Relaxed structures: Fm-3m TiN(100) on F-43m AlSb(100)

4 cells of TiN(100) on 2 of AlSb(100), with [01-1] along [001]; the film is strained by +3.0% and +3.0% in the plane and −1.0% along its normal. The learned potential PET-MAD placed the film on the substrate, for up to three pairs of terminations. DFT then relaxed up to 6 Å on each side of the interface, with the rest of the substrate held and the rest of the film rigid, and the same atoms of each slab alone.

The interface (16 Al, 24 N, 16 Sb and 24 Ti atoms), relaxed in r2SCAN+rVV10:
80
Lattice="4.3594 4.3594 0 -4.3594 4.3594 0 0 0 50.4" pbc="T T F"
Sb -1.899 4.371 7.685
Sb 1.915 4.372 7.679
Al 0.007 0.039 8.417
Al -2.176 2.189 9.265
Al -2.163 6.553 9.265
Sb 0.01 2.143 10.857
Sb 0.01 6.577 10.863
Al 0 0 12.395
Al 0 4.359 12.395
Sb -2.18 4.359 13.936
Sb 2.18 4.359 13.936
Al -2.18 2.18 15.478
Al 2.18 2.18 15.478
Sb 0 2.18 17.019
Sb 0 6.539 17.019
Al 0 0 18.56
Al 0 4.359 18.56
Sb -2.18 4.359 20.102
Sb 2.18 4.359 20.102
Al -2.18 2.18 21.643
Al 2.18 2.18 21.643
Sb 0 2.18 23.184
Sb 0 6.539 23.184
Al 0 0 24.725
Al 0 4.359 24.725
Sb -2.169 4.357 26.264
Sb 2.169 4.357 26.264
Al -2.181 6.536 27.819
Al 2.179 6.536 27.819
Sb -0.001 1.903 29.352
Sb -0.001 6.803 29.352
Al 0 4.353 30.266
N -0.002 4.353 32.172
Ti -0.003 2.054 32.285
N -2.182 6.532 32.272
N 2.178 6.532 32.272
Ti -0.002 6.651 32.285
N -0.002 8.712 32.281
Ti -2.234 4.353 32.355
Ti 2.229 4.352 32.355
N -0.002 2.177 34.32
N -2.175 4.352 34.315
Ti -0.002 4.353 34.296
N 2.17 4.352 34.315
Ti -2.182 6.532 34.343
N -0.002 6.528 34.321
Ti 2.177 6.532 34.343
Ti -0.002 8.712 34.381
Ti -0.003 2.178 36.406
Ti -2.181 4.353 36.404
N -0.002 4.353 36.421
Ti 2.177 4.352 36.404
N -2.182 6.532 36.439
Ti -0.002 6.526 36.406
N 2.177 6.532 36.439
N -0.002 8.712 36.451
N 0 2.173 38.498
N -2.18 4.352 38.498
Ti -0.003 4.353 38.522
N 2.18 4.352 38.498
Ti -2.183 6.533 38.522
N 0 6.532 38.498
Ti 2.177 6.533 38.522
Ti -0.003 8.713 38.522
Ti -0.001 2.171 40.585
Ti -2.181 4.351 40.585
N 0 4.351 40.605
Ti 2.178 4.351 40.585
N -2.18 6.531 40.605
Ti -0.001 6.531 40.585
N 2.179 6.531 40.605
N 0 8.71 40.605
Ti 0.001 4.35 42.557
Ti -2.179 6.53 42.557
Ti 2.18 6.53 42.557
Ti 0.001 8.709 42.557
N 0.001 2.173 42.711
N -2.178 4.353 42.711
N 2.181 4.353 42.711
N 0.001 6.532 42.711

The strained slab of Fm-3m TiN(100) alone (24 N and 24 Ti atoms), relaxed in r2SCAN+rVV10:
48
Lattice="4.3594 4.3594 0 -4.3594 4.3594 0 0 0 24" pbc="T T F"
N -0.001 4.354 6.755
N -2.181 6.534 6.755
N 2.178 6.534 6.755
N -0.002 8.713 6.755
Ti -0.001 2.175 6.902
Ti -2.182 4.354 6.902
Ti 2.179 4.354 6.903
Ti -0.002 6.532 6.903
N -0.001 2.174 8.857
N -2.182 4.354 8.857
Ti -0.003 4.354 8.888
N 2.178 4.354 8.856
Ti -2.182 6.533 8.889
N -0.001 6.534 8.856
Ti 2.179 6.535 8.888
Ti 0 8.714 8.888
Ti -0.002 2.174 10.939
Ti -2.181 4.354 10.939
Ti 2.179 4.354 10.939
Ti -0.001 6.534 10.939
N -0.001 4.354 10.977
N -2.181 6.534 10.977
N 2.178 6.534 10.977
N -0.001 8.713 10.977
N 0.001 2.175 13.033
N -2.179 4.354 13.033
N 2.18 4.354 13.033
N 0 6.534 13.033
Ti -0.003 4.355 13.057
Ti -2.183 6.535 13.057
Ti 2.177 6.535 13.057
Ti -0.003 8.715 13.057
Ti -0.001 2.174 15.12
Ti -2.181 4.353 15.12
N 0 4.353 15.14
Ti 2.179 4.353 15.12
N -2.18 6.533 15.14
Ti -0.001 6.533 15.12
N 2.18 6.533 15.14
N 0 8.713 15.14
Ti 0.001 4.352 17.093
Ti -2.179 6.532 17.093
Ti 2.181 6.532 17.093
Ti 0.001 8.712 17.093
N 0.002 2.175 17.247
N -2.178 4.355 17.247
N 2.182 4.355 17.247
N 0.002 6.535 17.247

The interface (16 Al, 24 N, 16 Sb and 24 Ti atoms), relaxed in r2SCAN+rVV10:
80
Lattice="4.3594 4.3594 0 -4.3594 4.3594 0 0 0 50.4" pbc="T T F"
Sb 2.084 4.363 6.796
Al 2.192 2.814 8.811
Al 2.196 5.917 8.805
Sb 0.013 2.181 10.206
Sb 0.017 6.556 10.2
Al -4.339 4.366 11.763
Al -0.022 4.369 11.751
Sb -2.18 4.359 13.291
Sb 2.18 4.359 13.291
Al -2.18 2.18 14.832
Al 2.18 2.18 14.832
Sb 0 2.18 16.373
Sb 0 6.539 16.373
Al 0 0 17.915
Al 0 4.359 17.915
Sb -2.18 4.359 19.456
Sb 2.18 4.359 19.456
Al -2.18 2.18 20.997
Al 2.18 2.18 20.997
Sb 0 2.18 22.538
Sb 0 6.539 22.538
Al 0 0 24.08
Al 0 4.359 24.08
Sb -2.18 4.359 25.621
Sb 2.18 4.359 25.621
Al -2.181 2.209 27.161
Al -2.181 6.51 27.153
Sb 0.007 2.189 28.712
Sb -0.009 6.55 28.71
Al 0.599 4.357 30.248
Al 3.739 4.354 30.244
Sb -2.198 4.88 30.998
Ti -0.057 0.086 33.186
N -0.024 2.292 33.166
Ti 2.17 2.37 33.191
N -2.187 4.415 33.187
Ti 0.037 4.444 33.188
N 2.171 4.46 33.181
N 0.005 6.651 33.166
Ti -2.19 2.221 33.253
N -0.017 0.105 35.226
N -2.19 2.276 35.216
Ti 0.013 2.284 35.244
N 2.17 2.276 35.21
Ti -2.188 4.468 35.224
N 0 4.465 35.227
Ti -0.034 6.644 35.243
Ti 2.172 4.461 35.269
Ti 0.013 0.101 37.318
Ti -2.189 2.279 37.311
N -0.011 2.281 37.342
Ti 2.17 2.284 37.318
N -2.189 4.463 37.328
Ti -0.032 4.46 37.319
N -0.009 6.641 37.342
N 2.171 4.46 37.353
N -0.007 0.101 39.404
N -2.187 2.281 39.404
Ti -0.011 2.282 39.428
N 2.172 2.281 39.404
Ti -2.19 4.461 39.428
N -0.007 4.461 39.404
Ti 2.169 4.461 39.428
Ti -0.011 6.641 39.428
Ti -0.009 0.1 41.491
Ti -2.189 2.28 41.491
N -0.008 2.28 41.511
Ti 2.171 2.28 41.491
N -2.188 4.459 41.511
Ti -0.009 4.46 41.491
N 2.172 4.459 41.511
N -0.008 6.639 41.511
Ti -0.007 2.279 43.464
Ti -2.187 4.458 43.464
Ti 2.173 4.458 43.464
Ti -0.007 6.638 43.464
N -0.006 0.102 43.618
N -2.186 2.281 43.618
N 2.174 2.281 43.618
N -0.006 4.461 43.618
